Relaxed structures: NaMn3O6

Films of NaMn3O6 were cut with (010) or (100) faces. Each has the bulk's composition, and bare surfaces. Indices refer to the conventional cell of the ordered crystal (C2/m). The in-plane lattice was held at the bulk's, and all atoms relaxed.

NaMn3O6 (C2/m), spin-polarized, relaxed in PBEsol:
{"group": "C2/m", "cell": {"a": 4.871, "b": 8.424, "c": 5.927, "beta": 105.83}, "sites": [["Mn", "2d", 0, 0.5, 0.5], ["Mn", "4h", 0, 0.1677, 0.5], ["Na", "2a", 0, 0, 0], ["O", "4i", 0.2225, 0, 0.6753], ["O", "8j", 0.2267, 0.3346, 0.676]]}

The (010) surface of NaMn3O6 (C2/m), 12.6 Å film, spin-polarized, relaxed in PBEsol:
30
Lattice="5.9267 -0.0001 0 -1.3288 4.6858 0 0 0 24.2501" pbc="T T F"
O 3.657 1.142 6.558
Mn 2.299 2.343 6.552
O 0.941 3.544 6.558
Mn 2.963 0 7.796
Na -0.664 2.343 7.93
O 1.521 1.247 7.969
O 3.077 3.439 7.969
O 3.686 1.065 9.317
Mn 2.299 2.343 9.322
O 0.912 3.621 9.317
Mn 2.963 0 10.688
O 1.56 1.271 10.737
O 3.038 3.415 10.737
Na 0 0 12.125
O 3.697 1.044 12.125
Mn 2.299 2.343 12.125
O 0.9 3.642 12.125
O 1.56 1.271 13.513
O 3.038 3.415 13.513
Mn 2.963 0 13.562
O 3.686 1.065 14.933
Mn 2.299 2.343 14.928
O 0.912 3.621 14.933
O 1.521 1.247 16.281
Na -0.664 2.343 16.32
O 3.077 3.439 16.281
Mn 2.963 0 16.454
O 3.657 1.142 17.692
Mn 2.299 2.343 17.698
O 0.941 3.544 17.692

The (100) surface of NaMn3O6 (C2/m), 9.4 Å film, spin-polarized, relaxed in PBEsol:
40
Lattice="5.9267 0 0 0 8.4244 0 0 0 22.1526" pbc="T T F"
O 4.469 1.463 6.356
O 4.469 6.962 6.356
O 4.854 4.212 6.582
Mn 3.929 0 7.333
Mn 4.12 2.787 7.442
Mn 4.12 5.637 7.442
Na 0.959 4.212 7.934
O 3.161 4.212 8.393
O 3.155 1.397 8.458
O 3.155 7.027 8.458
O 5.261 2.819 8.897
O 5.261 5.605 8.897
O 5.3 0 8.979
Na 1.498 0 9.799
Mn 4.41 1.393 9.867
Mn 4.365 4.212 9.893
Mn 4.41 7.032 9.867
O 3.584 0 10.858
O 3.556 2.804 10.857
O 3.556 5.62 10.857
O 5.693 1.408 11.296
O 5.665 4.212 11.294
O 5.693 7.016 11.296
Mn 4.884 0 12.259
Mn 4.839 2.82 12.286
Mn 4.839 5.605 12.286
Na 1.823 4.212 12.353
O 3.949 4.212 13.173
O 3.988 1.393 13.255
O 3.988 7.032 13.255
O 0.166 2.815 13.695
O 0.166 5.609 13.695
O 0.161 0 13.76
Na 2.363 0 14.218
Mn 5.129 1.425 14.711
Mn 5.129 6.999 14.711
Mn 5.32 4.212 14.819
O 4.394 0 15.571
O 4.779 2.749 15.796
O 4.779 5.675 15.796
